Relaxed structures: Pm-3m BaSnO3(100) on P42/mnm GeO2(100)

3 cells of BaSnO3(100) on 4 of GeO2(100), with [011] along [001]; the film is strained by +0.6% and −1.4% in the plane and +0.4% along its normal. The learned potential PET-MAD placed the film on the substrate, for up to three pairs of terminations. DFT then relaxed up to 6 Å on each side of the interface, with the rest of the substrate held and the rest of the film rigid, and the same atoms of each slab alone.

The interface (15 Ba, 32 Ge, 109 O and 15 Sn atoms), relaxed in r2SCAN+rVV10:
171
Lattice="-5.7505 0 0 -2.8753 -8.7991 0 0 0 51.2" pbc="T T F"
O -5.751 -7.196 6.737
O -2.876 -7.196 6.737
O -5.751 -2.797 6.737
O -2.876 -2.797 6.737
Ge -7.189 -6.675 7.71
Ge -4.314 -6.675 7.71
Ge -4.314 -2.275 7.71
Ge -1.438 -2.275 7.71
O -5.75 -5.596 8.48
O -2.875 -5.596 8.48
O -5.75 -1.196 8.48
O -2.875 -1.196 8.48
O -7.188 -7.876 9.094
O -4.313 -7.876 9.094
O -4.313 -3.476 9.094
O -1.438 -3.476 9.094
Ge -5.75 -8.797 9.908
Ge -2.875 -8.797 9.908
Ge -5.75 -4.397 9.908
Ge -2.875 -4.397 9.908
O -7.188 -5.254 10.753
O -4.312 -5.254 10.753
O -4.312 -0.855 10.753
O -1.437 -0.855 10.753
O -5.751 -7.454 11.26
O -2.875 -7.454 11.26
O -5.751 -3.055 11.26
O -2.875 -3.055 11.26
Ge -7.188 -6.599 12.111
Ge -4.313 -6.599 12.111
Ge -4.313 -2.2 12.111
Ge -1.438 -2.2 12.111
O -5.75 -5.744 12.967
O -2.875 -5.744 12.967
O -5.75 -1.344 12.967
O -2.875 -1.344 12.967
O -7.188 -7.943 13.455
O -4.313 -7.943 13.455
O -4.313 -3.544 13.455
O -1.438 -3.544 13.455
Ge -5.75 -4.4 14.311
Ge -2.875 -4.4 14.311
Ge -2.875 0 14.311
Ge 0 0 14.311
O -7.188 -5.255 15.166
O -4.313 -5.255 15.166
O -4.313 -0.856 15.166
O -1.438 -0.856 15.166
O -5.75 -7.455 15.655
O -2.875 -7.455 15.655
O -5.75 -3.055 15.655
O -2.875 -3.055 15.655
Ge -7.188 -6.599 16.511
Ge -4.313 -6.599 16.511
Ge -4.313 -2.2 16.511
Ge -1.438 -2.2 16.511
O -5.75 -5.744 17.366
O -2.875 -5.744 17.366
O -5.75 -1.344 17.366
O -2.875 -1.344 17.366
O -7.188 -7.943 17.855
O -4.313 -7.943 17.855
O -4.313 -3.544 17.855
O -1.438 -3.544 17.855
Ge -5.75 -4.4 18.71
Ge -2.875 -4.4 18.71
Ge -2.875 0 18.71
Ge 0 0 18.71
O -7.188 -5.25 19.517
O -4.313 -5.246 19.506
O -4.313 -0.884 19.577
O -1.438 -0.881 19.589
O -5.747 -7.462 20.063
O -2.882 -7.463 20.061
O -5.752 -3.111 20.121
O -2.87 -3.112 20.121
Ge -7.191 -6.522 20.902
Ge -4.314 -6.518 20.872
Ge -1.436 -2.256 20.946
Ge -4.311 -2.288 20.958
O -5.739 -5.644 21.665
O -2.891 -5.643 21.668
O -2.893 -1.333 21.75
O -5.728 -1.333 21.751
O -7.187 -7.862 22.218
O -4.312 -7.815 22.299
O -4.312 -3.458 22.482
O -1.437 -3.373 22.472
Ge -2.857 -0.023 22.969
Ge -0.015 -0.022 22.969
Ge -5.798 -4.467 23.284
Ge -2.827 -4.467 23.284
O -7.188 -5.504 23.762
O -4.313 -5.513 23.817
O -1.435 -0.693 23.966
O -4.311 -0.429 24.061
O -5.742 -3.693 25.048
O -2.882 -3.699 25.053
Sn -1.436 -2.307 25.72
Sn -4.308 -5.588 25.798
Sn -7.186 -8.409 26.011
O -5.765 -6.933 26.011
O -2.854 -6.934 26.01
O -5.747 -1.025 26.284
O -2.875 -1.024 26.284
O -4.309 -5.198 27.778
O -1.435 -2.821 27.806
Ba -7.185 -5.483 27.897
Ba -4.311 -2.49 27.915
Ba -4.31 -8.359 27.957
O -7.185 -8.274 28.03
Sn -1.435 -2.537 29.936
Sn -7.185 -8.374 30.008
O -5.74 -6.872 29.983
O -2.88 -6.872 29.983
Sn -4.31 -5.42 29.993
O -5.746 -3.987 30.011
O -2.874 -3.987 30.012
O -5.754 -1.065 29.96
O -2.866 -1.064 29.96
O -7.186 -8.374 32.042
Ba -4.31 -8.374 32.042
Ba -7.186 -5.441 32.042
O -4.31 -5.441 32.042
Ba -4.31 -2.508 32.042
O -1.435 -2.508 32.042
Sn -7.186 -8.374 34.113
O -5.748 -6.908 34.113
O -2.873 -6.908 34.113
Sn -4.31 -5.441 34.113
O -5.748 -3.975 34.113
O -2.873 -3.975 34.113
Sn -1.435 -2.508 34.113
O -5.748 -1.042 34.113
O -2.873 -1.042 34.113
O -7.186 -8.374 36.184
Ba -4.31 -8.374 36.184
Ba -7.186 -5.441 36.184
O -4.31 -5.441 36.184
Ba -4.31 -2.508 36.184
O -1.435 -2.508 36.184
Sn -7.186 -8.374 38.255
O -5.748 -6.908 38.255
O -2.873 -6.908 38.255
Sn -4.31 -5.441 38.255
O -5.748 -3.975 38.255
O -2.873 -3.975 38.255
Sn -1.435 -2.508 38.255
O -5.748 -1.042 38.255
O -2.873 -1.042 38.255
O -7.186 -8.375 40.322
Ba -4.311 -8.376 40.294
Ba -7.187 -5.443 40.294
O -4.31 -5.442 40.322
Ba -4.311 -2.51 40.294
O -1.435 -2.509 40.322
Sn -7.184 -8.376 42.399
O -5.747 -6.91 42.376
O -2.873 -6.911 42.376
Sn -4.309 -5.443 42.399
O -5.748 -3.978 42.376
O -2.872 -3.977 42.376
Sn -1.434 -2.51 42.399
O -5.747 -1.044 42.376
O -2.873 -1.045 42.376
Ba -4.308 -8.374 44.324
Ba -7.184 -5.441 44.324
Ba -4.308 -2.508 44.324
O -7.185 -8.379 44.443
O -4.309 -5.446 44.443
O -1.434 -2.513 44.443

The strained slab of Pm-3m BaSnO3(100) alone (15 Ba, 45 O and 15 Sn atoms), relaxed in r2SCAN+rVV10:
75
Lattice="-5.7505 0 0 -2.8753 -8.7991 0 0 0 32" pbc="T T F"
Sn -7.185 -8.371 6.741
O -5.748 -6.905 6.721
O -2.872 -6.905 6.721
Sn -4.31 -5.438 6.741
O -5.748 -3.972 6.721
O -2.872 -3.972 6.721
Sn -1.435 -2.505 6.741
O -5.747 -1.039 6.722
O -2.872 -1.039 6.721
Ba -4.31 -8.371 8.721
Ba -7.185 -5.438 8.721
Ba -4.31 -2.505 8.721
O -7.185 -8.371 8.764
O -4.31 -5.438 8.764
O -1.435 -2.505 8.764
Sn -7.186 -8.371 10.833
O -5.748 -6.904 10.825
O -2.873 -6.905 10.825
Sn -4.31 -5.438 10.833
O -5.748 -3.971 10.824
O -2.872 -3.972 10.825
Sn -1.435 -2.505 10.833
O -5.748 -1.038 10.824
O -2.873 -1.038 10.825
O -7.186 -8.37 12.892
Ba -4.311 -8.37 12.892
Ba -7.186 -5.437 12.892
O -4.311 -5.437 12.892
Ba -4.311 -2.504 12.892
O -1.435 -2.504 12.892
Sn -7.186 -8.37 14.963
O -5.748 -6.903 14.963
O -2.873 -6.903 14.963
Sn -4.311 -5.437 14.963
O -5.748 -3.97 14.963
O -2.873 -3.97 14.963
Sn -1.435 -2.504 14.963
O -5.748 -1.037 14.963
O -2.873 -1.037 14.963
O -7.186 -8.37 17.034
Ba -4.311 -8.37 17.034
Ba -7.186 -5.437 17.034
O -4.311 -5.437 17.034
Ba -4.311 -2.504 17.034
O -1.435 -2.504 17.034
Sn -7.186 -8.37 19.104
O -5.748 -6.903 19.104
O -2.873 -6.903 19.104
Sn -4.311 -5.437 19.104
O -5.748 -3.97 19.104
O -2.873 -3.97 19.104
Sn -1.435 -2.504 19.104
O -5.748 -1.037 19.104
O -2.873 -1.037 19.104
Ba -4.312 -8.371 21.144
Ba -7.187 -5.438 21.144
Ba -4.312 -2.505 21.144
O -7.186 -8.37 21.172
O -4.311 -5.438 21.172
O -1.435 -2.504 21.172
Sn -7.185 -8.372 23.248
O -5.747 -6.905 23.226
O -2.873 -6.906 23.225
Sn -4.309 -5.439 23.248
O -5.749 -3.973 23.225
O -2.872 -3.972 23.226
Sn -1.434 -2.506 23.248
O -5.747 -1.039 23.226
O -2.873 -1.04 23.225
Ba -4.309 -8.37 25.173
Ba -7.184 -5.437 25.173
Ba -4.309 -2.504 25.173
O -7.185 -8.374 25.292
O -4.31 -5.441 25.292
O -1.435 -2.508 25.292

The interface (15 Ba, 32 Ge, 109 O and 15 Sn atoms), relaxed in r2SCAN+rVV10:
171
Lattice="-5.7505 0 0 -2.8753 -8.7991 0 0 0 51.84" pbc="T T F"
O -5.751 -7.196 6.604
O -2.876 -7.196 6.604
O -5.751 -2.797 6.604
O -2.876 -2.797 6.604
Ge -7.189 -6.675 7.577
Ge -4.314 -6.675 7.577
Ge -4.314 -2.275 7.577
Ge -1.438 -2.275 7.577
O -5.75 -5.596 8.347
O -2.875 -5.596 8.347
O -5.75 -1.196 8.347
O -2.875 -1.196 8.347
O -7.188 -7.876 8.961
O -4.313 -7.876 8.961
O -4.313 -3.476 8.961
O -1.438 -3.476 8.961
Ge -5.75 -8.797 9.775
Ge -2.875 -8.797 9.775
Ge -5.75 -4.397 9.775
Ge -2.875 -4.397 9.775
O -7.188 -5.254 10.62
O -4.312 -5.254 10.62
O -4.312 -0.855 10.62
O -1.437 -0.855 10.62
O -5.751 -7.454 11.127
O -2.875 -7.454 11.127
O -5.751 -3.055 11.127
O -2.875 -3.055 11.127
Ge -7.188 -6.599 11.978
Ge -4.313 -6.599 11.978
Ge -4.313 -2.2 11.978
Ge -1.438 -2.2 11.978
O -5.75 -5.744 12.834
O -2.875 -5.744 12.834
O -5.75 -1.344 12.834
O -2.875 -1.344 12.834
O -7.188 -7.943 13.322
O -4.313 -7.943 13.322
O -4.313 -3.544 13.322
O -1.438 -3.544 13.322
Ge -5.75 -4.4 14.178
Ge -2.875 -4.4 14.178
Ge -2.875 0 14.178
Ge 0 0 14.178
O -7.188 -5.255 15.034
O -4.313 -5.255 15.034
O -4.313 -0.856 15.034
O -1.438 -0.856 15.034
O -5.75 -7.455 15.522
O -2.875 -7.455 15.522
O -5.75 -3.055 15.522
O -2.875 -3.055 15.522
Ge -7.188 -6.599 16.378
Ge -4.313 -6.599 16.378
Ge -4.313 -2.2 16.378
Ge -1.438 -2.2 16.378
O -5.75 -5.744 17.233
O -2.875 -5.744 17.233
O -5.75 -1.344 17.233
O -2.875 -1.344 17.233
O -7.188 -7.943 17.722
O -4.313 -7.943 17.722
O -4.313 -3.544 17.722
O -1.438 -3.544 17.722
Ge -5.75 -4.4 18.578
Ge -2.875 -4.4 18.578
Ge -2.875 0 18.578
Ge 0 0 18.578
O -7.189 -5.254 19.437
O -4.312 -5.254 19.437
O -4.311 -0.856 19.434
O -1.44 -0.856 19.435
O -5.751 -7.454 19.944
O -2.876 -7.459 19.949
O -5.751 -3.063 19.944
O -2.876 -3.059 19.945
Ge -7.184 -6.592 20.783
Ge -4.318 -6.593 20.783
Ge -4.313 -2.198 20.779
Ge -1.44 -2.198 20.779
O -5.751 -5.673 21.623
O -2.876 -5.685 21.61
O -5.752 -1.284 21.593
O -2.876 -1.281 21.617
O -7.182 -7.796 22.218
O -4.32 -7.796 22.218
O -4.31 -3.398 22.22
O -1.441 -3.397 22.221
Ge -5.752 -0.052 22.934
Ge -2.876 -4.489 22.976
Ge -5.751 -4.443 22.997
Ge -2.877 -0.095 23.011
O -7.189 -4.989 23.985
O -4.314 -4.986 23.986
O -4.346 -0.606 23.959
O -1.408 -0.607 23.959
O -2.888 -6.41 26.608
Ba -5.764 -6.322 26.647
O -5.763 -3.399 26.593
O -2.888 -0.464 26.63
Ba -2.889 -3.433 26.683
Ba -5.763 -0.508 26.67
Sn -2.889 -6.367 28.641
O -7.203 -4.889 28.637
O -4.324 -4.889 28.637
Sn -5.764 -3.42 28.636
O -7.199 -7.82 28.703
O -4.329 -7.82 28.704
O -4.32 -1.963 28.675
O -1.456 -1.963 28.675
Sn -2.888 -0.484 28.652
Ba -5.764 -6.355 30.729
O -2.888 -6.337 30.724
O -5.764 -3.436 30.721
Ba -2.889 -3.426 30.731
Ba -5.764 -0.492 30.733
O -2.889 -0.5 30.731
O -7.201 -7.824 32.787
O -4.326 -7.824 32.787
Sn -2.888 -6.357 32.787
O -7.201 -4.891 32.787
O -4.326 -4.891 32.787
Sn -5.764 -3.424 32.787
O -4.326 -1.958 32.787
O -1.451 -1.958 32.787
Sn -2.888 -0.491 32.787
Ba -5.764 -6.357 34.858
O -2.888 -6.357 34.858
O -5.764 -3.424 34.858
Ba -2.888 -3.424 34.858
Ba -5.764 -0.491 34.858
O -2.888 -0.491 34.858
O -7.201 -7.824 36.929
O -4.326 -7.824 36.929
Sn -2.888 -6.357 36.929
O -7.201 -4.891 36.929
O -4.326 -4.891 36.929
Sn -5.764 -3.424 36.929
O -4.326 -1.958 36.929
O -1.451 -1.958 36.929
Sn -2.888 -0.491 36.929
Ba -5.764 -6.357 38.999
O -2.888 -6.357 38.999
O -5.764 -3.424 38.999
Ba -2.888 -3.424 38.999
Ba -5.764 -0.491 38.999
O -2.888 -0.491 38.999
O -7.2 -7.826 41.064
O -4.324 -7.826 41.064
Sn -2.886 -6.359 41.058
O -7.199 -4.893 41.064
O -4.325 -4.893 41.064
Sn -5.761 -3.426 41.058
O -4.324 -1.959 41.064
O -1.45 -1.96 41.064
Sn -2.886 -0.493 41.058
O -2.887 -6.36 43.125
O -5.762 -3.427 43.125
O -2.887 -0.494 43.125
Ba -5.763 -6.36 43.177
Ba -2.887 -3.427 43.177
Ba -5.763 -0.494 43.177
O -7.201 -7.829 45.177
O -4.323 -7.829 45.179
Sn -2.887 -6.36 45.155
O -7.199 -4.896 45.179
O -4.326 -4.895 45.177
Sn -5.762 -3.427 45.155
O -4.323 -1.963 45.179
O -1.451 -1.962 45.177
Sn -2.887 -0.494 45.155

The strained slab of Pm-3m BaSnO3(100) alone (15 Ba, 45 O and 15 Sn atoms), relaxed in r2SCAN+rVV10:
75
Lattice="-5.7505 0 0 -2.8753 -8.7991 0 0 0 32" pbc="T T F"
O -2.891 -6.361 6.711
O -5.766 -3.428 6.711
O -2.891 -0.495 6.711
Ba -5.766 -6.36 6.836
Ba -2.891 -3.427 6.836
Ba -5.766 -0.494 6.836
O -7.204 -7.827 8.78
O -4.328 -7.827 8.78
Sn -2.891 -6.361 8.751
O -7.203 -4.894 8.78
O -4.328 -4.894 8.78
Sn -5.766 -3.428 8.751
O -4.328 -1.961 8.78
O -1.453 -1.961 8.78
Sn -2.891 -0.495 8.751
O -2.891 -6.36 10.834
O -5.766 -3.427 10.834
O -2.891 -0.494 10.834
Ba -5.766 -6.36 10.853
Ba -2.891 -3.427 10.853
Ba -5.766 -0.494 10.853
O -7.204 -7.826 12.898
O -4.329 -7.826 12.898
Sn -2.891 -6.36 12.898
O -7.204 -4.893 12.898
O -4.329 -4.893 12.898
Sn -5.766 -3.427 12.898
O -4.329 -1.96 12.898
O -1.453 -1.96 12.898
Sn -2.891 -0.494 12.898
Ba -5.766 -6.36 14.968
O -2.891 -6.36 14.968
O -5.766 -3.427 14.968
Ba -2.891 -3.427 14.968
Ba -5.766 -0.494 14.968
O -2.891 -0.494 14.968
O -7.204 -7.826 17.039
O -4.329 -7.826 17.039
Sn -2.891 -6.36 17.039
O -7.204 -4.893 17.039
O -4.329 -4.893 17.039
Sn -5.766 -3.427 17.039
O -4.329 -1.96 17.039
O -1.453 -1.96 17.039
Sn -2.891 -0.494 17.039
Ba -5.766 -6.36 19.11
O -2.891 -6.36 19.11
O -5.766 -3.427 19.11
Ba -2.891 -3.427 19.11
Ba -5.766 -0.494 19.11
O -2.891 -0.494 19.11
O -7.203 -7.829 21.175
O -4.327 -7.828 21.174
Sn -2.889 -6.362 21.169
O -7.202 -4.895 21.174
O -4.328 -4.896 21.175
Sn -5.764 -3.429 21.169
O -4.327 -1.962 21.174
O -1.452 -1.963 21.175
Sn -2.889 -0.496 21.169
O -2.889 -6.362 23.235
O -5.765 -3.429 23.235
O -2.889 -0.496 23.235
Ba -5.765 -6.362 23.288
Ba -2.89 -3.429 23.288
Ba -5.765 -0.496 23.288
O -7.204 -7.831 25.288
O -4.326 -7.831 25.29
Sn -2.889 -6.363 25.265
O -7.201 -4.898 25.29
O -4.329 -4.898 25.288
Sn -5.765 -3.43 25.265
O -4.326 -1.965 25.29
O -1.453 -1.965 25.288
Sn -2.889 -0.497 25.265
